Relaxed surfaces of YScTe2Rh2 (P-4m2)

Miller indices refer to the conventional cell with roughly a = 4.5 Å, c = 6.4 Å. A slab's termination, or an adsorbate's site, needn't be the most stable one. Unless it was free, the lattice is the bulk crystal's, which may come from another functional.

A (100) slab (6 Rh, 3 Sc, 6 Te and 3 Y atoms), relaxed in r2SCAN+rVV10 with the first 6 atoms held:
18
Lattice="4.5034 0 0 0 6.3722 0 0 0 26.5586" pbc="T T F"
Y 0 0 12.153
Rh 2.252 1.672 12.153
Te 0 3.186 12.153
Te 2.252 0 14.405
Sc 2.252 3.186 14.405
Rh 0 4.701 14.405
Te 0 3.276 7.52
Y 0 0.068 7.676
Rh 2.252 1.665 7.928
Sc 2.252 3.178 9.899
Rh 0 4.766 9.907
Te 2.252 6.332 9.907
Rh 2.252 1.724 16.602
Te 0 3.153 16.623
Y 0 6.353 16.725
Sc 2.252 3.24 18.733
Rh 0 4.665 18.731
Te 2.252 0.072 19.065

A (112) slab (10 Rh, 5 Sc, 10 Te and 5 Y atoms), relaxed in r2SCAN+rVV10:
30
Lattice="6.3688 0 0 0 9.0093 0 0 0 24.4203" pbc="T T F"
Te 3.089 8.989 7.537
Te 3.144 4.545 7.589
Y 6.354 4.525 7.722
Rh 4.875 2.163 7.881
Sc 6.294 8.994 7.895
Rh 4.761 6.834 7.99
Y 3.228 2.255 9.899
Sc 3.205 6.758 9.94
Rh 1.562 8.963 9.935
Te 0.066 2.277 9.973
Rh 1.545 4.55 10.025
Te 0.046 6.741 9.987
Y 0.004 0.005 12.21
Te 3.21 0.005 12.21
Te 3.194 4.509 12.21
Sc 6.364 4.509 12.21
Rh 4.803 6.699 12.17
Rh 4.803 2.319 12.25
Te 0.046 2.278 14.433
Rh 1.545 4.469 14.396
Te 0.066 6.742 14.448
Rh 1.562 0.056 14.486
Sc 3.205 2.26 14.48
Y 3.228 6.764 14.521
Rh 4.761 2.184 16.43
Sc 6.294 0.024 16.525
Rh 4.875 6.856 16.54
Y 6.354 4.493 16.699
Te 3.144 4.474 16.831
Te 3.089 0.03 16.883

A (110) slab (10 Rh, 5 Sc, 10 Te and 5 Y atoms), relaxed in r2SCAN+rVV10:
30
Lattice="6.3688 0 0 0 6.3722 0 0 0 31.2221" pbc="T T F"
Rh 4.905 4.668 8.108
Te 0.092 0.114 9.158
Te 3.087 3.103 9.158
Y 3.21 6.351 9.234
Sc 6.308 3.246 9.386
Rh 4.73 1.678 10.886
Rh 1.623 4.706 10.883
Te 3.176 0.001 12.425
Sc 3.176 3.19 12.415
Y 6.357 6.371 12.398
Te 6.362 3.187 12.456
Rh 1.58 1.664 14.018
Rh 4.771 4.707 14.022
Y 3.175 0 15.611
Te 6.36 0 15.611
Te 3.175 3.186 15.611
Sc 6.36 3.186 15.611
Rh 4.771 1.665 17.2
Rh 1.58 4.708 17.204
Y 6.357 0.001 18.824
Sc 3.176 3.182 18.807
Te 6.362 3.185 18.766
Te 3.176 6.371 18.797
Rh 1.623 1.667 20.339
Rh 4.73 4.694 20.336
Sc 6.308 3.126 21.836
Y 3.21 0.022 21.988
Te 3.087 3.269 22.064
Te 0.092 6.258 22.064
Rh 4.905 1.704 23.114

A (113) slab (24 Rh, 12 Sc, 24 Te and 12 Y atoms), relaxed in r2SCAN+rVV10:
72
Lattice="6.3688 0 0 0 22.9669 0 0 0 25.9022" pbc="T T F"
Te 3.049 0.102 7.618
Y 6.238 0.04 7.831
Te 6.131 16.031 8.287
Rh 4.775 2.246 8.44
Te 3.105 4.438 8.404
Rh 1.487 14.045 8.451
Sc 3.005 15.843 8.741
Sc 6.335 4.378 8.755
Rh 1.628 18.089 9.113
Rh 4.929 6.484 9.155
Te 3.224 8.855 9.301
Y 3.206 20.374 9.343
Y 0.074 8.826 9.422
Te 6.358 20.357 9.372
Rh 1.529 22.578 9.989
Rh 4.846 10.974 10.103
Te 3.243 13.128 10.165
Sc 3.188 1.777 10.347
Sc 0.024 13.3 10.332
Te 0.033 1.777 10.411
Rh 4.736 15.424 10.695
Rh 1.581 3.924 10.764
Y 0.012 17.65 11.106
Te 0.111 6.213 11.245
Y 3.274 6.19 11.16
Te 3.219 17.72 11.168
Rh 1.62 8.411 11.699
Rh 4.732 19.931 11.665
Sc 3.272 10.56 12.022
Te 0.11 10.595 12.065
Te 3.179 22.096 12.091
Sc 6.346 22.068 12.098
Rh 1.655 12.753 12.432
Rh 4.79 1.27 12.495
Te 0.033 15.009 12.914
Y 3.194 14.987 12.86
Te 3.217 3.546 12.988
Y 0.009 3.568 13.042
Rh 1.606 17.286 13.407
Rh 4.839 5.802 13.471
Te 3.295 7.961 13.838
Te 6.363 19.426 13.812
Sc 3.161 19.454 13.804
Sc 0.088 7.996 13.88
Rh 4.804 10.144 14.204
Rh 1.548 21.591 14.238
Te 0.034 0.835 14.735
Te 3.295 12.342 14.658
Y 0.089 12.365 14.742
Y 3.196 0.906 14.796
Rh 4.765 14.631 15.138
Rh 1.552 3.131 15.207
Te 3.218 16.779 15.492
Sc 3.209 5.256 15.57
Sc 0.004 16.778 15.555
Te 0.058 5.427 15.737
Rh 1.662 7.581 15.8
Rh 4.713 18.944 15.913
Y 3.259 9.73 16.48
Te 3.174 21.165 16.53
Te 0.039 9.7 16.601
Y 0.021 21.149 16.559
Rh 1.744 12.072 16.747
Rh 4.813 0.466 16.789
Sc 3.151 14.177 17.148
Sc 6.189 2.713 17.161
Rh 4.671 4.51 17.451
Te 6.29 14.117 17.498
Rh 1.591 16.309 17.462
Te 2.947 2.524 17.615
Y 3.053 18.516 18.072
Te 6.234 18.453 18.284

A (001) slab (8 Rh, 4 Sc, 8 Te and 4 Y atoms), relaxed in r2SCAN+rVV10 with the first 10 atoms held:
24
Lattice="6.3688 0 0 0 6.3688 0 0 0 28.0443" pbc="T T F"
Y 0 0 12.351
Te 3.184 0 12.351
Te 0 3.184 12.351
Y 3.184 3.184 12.351
Rh 1.592 1.592 14.022
Rh 4.777 4.777 14.022
Te 0 0 15.537
Sc 3.184 0 15.537
Sc 0 3.184 15.537
Te 3.184 3.184 15.537
Rh 4.777 4.777 8.098
Te 0.131 0.131 9.056
Te 3.053 3.053 9.056
Sc 6.276 3.277 9.281
Sc 3.277 6.276 9.281
Rh 4.777 1.592 10.729
Rh 1.592 4.777 10.729
Rh 4.777 1.592 17.016
Rh 1.592 4.777 17.016
Y 3.198 3.198 18.71
Te 6.319 3.235 18.739
Te 3.235 6.319 18.739
Y 6.356 6.356 18.71
Rh 1.592 1.592 19.933

A (001) slab (8 Rh, 4 Sc, 8 Te and 4 Y atoms), relaxed in r2SCAN+rVV10:
24
Lattice="6.3688 0 0 0 6.3688 0 0 0 28.0443" pbc="T T F"
Te 3.184 0 7.651
Y 0 0 7.81
Rh 1.532 1.48 9.434
Rh 4.837 4.889 9.434
Sc 3.184 0 10.787
Te 3.184 3.184 10.757
Te 0 0 10.892
Sc 0 3.184 10.85
Rh 4.789 1.584 12.365
Rh 1.579 4.785 12.365
Te 3.184 0 14.021
Te 0 3.184 14.023
Y 3.184 3.184 13.983
Y 0 0 14.061
Rh 1.605 1.6 15.679
Rh 4.764 4.768 15.679
Sc 3.184 0 17.194
Te 3.184 3.184 17.153
Te 0 0 17.287
Sc 0 3.184 17.257
Rh 4.716 1.705 18.611
Rh 1.653 4.664 18.611
Y 3.184 3.184 20.235
Te 0 3.184 20.393

A (112) slab (16 Rh, 8 Sc, 16 Te and 8 Y atoms), relaxed in r2SCAN+rVV10 with the first 14 atoms held:
48
Lattice="6.3688 0 0 0 9.0093 0 0 0 31.1772" pbc="T T F"
Rh 4.777 2.313 12.266
Rh 1.592 4.455 14.407
Rh 1.592 0.061 14.518
Te 0 2.258 14.462
Sc 3.184 2.258 14.462
Te 0 6.763 14.462
Y 3.184 6.763 14.462
Sc 0 0.007 16.715
Te 3.184 0.007 16.715
Rh 4.777 2.204 16.659
Y 0 4.512 16.715
Te 3.184 4.512 16.715
Rh 4.777 6.82 16.77
Rh 1.592 8.962 18.912
Te 3.056 8.988 7.54
Te 3.112 4.542 7.591
Y 6.321 4.523 7.722
Rh 4.846 2.159 7.885
Sc 6.264 8.992 7.896
Rh 4.732 6.834 7.99
Y 3.198 2.254 9.9
Sc 3.175 6.757 9.939
Rh 1.532 8.963 9.943
Te 0.036 2.275 9.976
Rh 1.515 4.547 10.031
Te 0.017 6.74 9.987
Te 3.183 0.01 12.202
Y 6.356 0.005 12.22
Te 3.176 4.503 12.198
Sc 6.351 4.504 12.22
Rh 4.776 6.701 12.166
Y 3.171 2.26 18.958
Te 6.368 2.256 18.975
Rh 1.591 4.574 19.011
Sc 3.167 6.77 18.957
Te 6.36 6.771 18.979
Rh 4.699 6.727 21.146
Rh 4.717 2.311 21.235
Te 3.201 4.535 21.191
Sc 6.36 4.518 21.238
Te 3.22 8.999 21.201
Y 0.014 0.012 21.277
Rh 1.548 4.44 23.187
Rh 1.662 0.106 23.292
Sc 3.079 2.282 23.281
Y 3.137 6.751 23.455
Te 6.241 2.287 23.637
Te 6.297 6.732 23.586
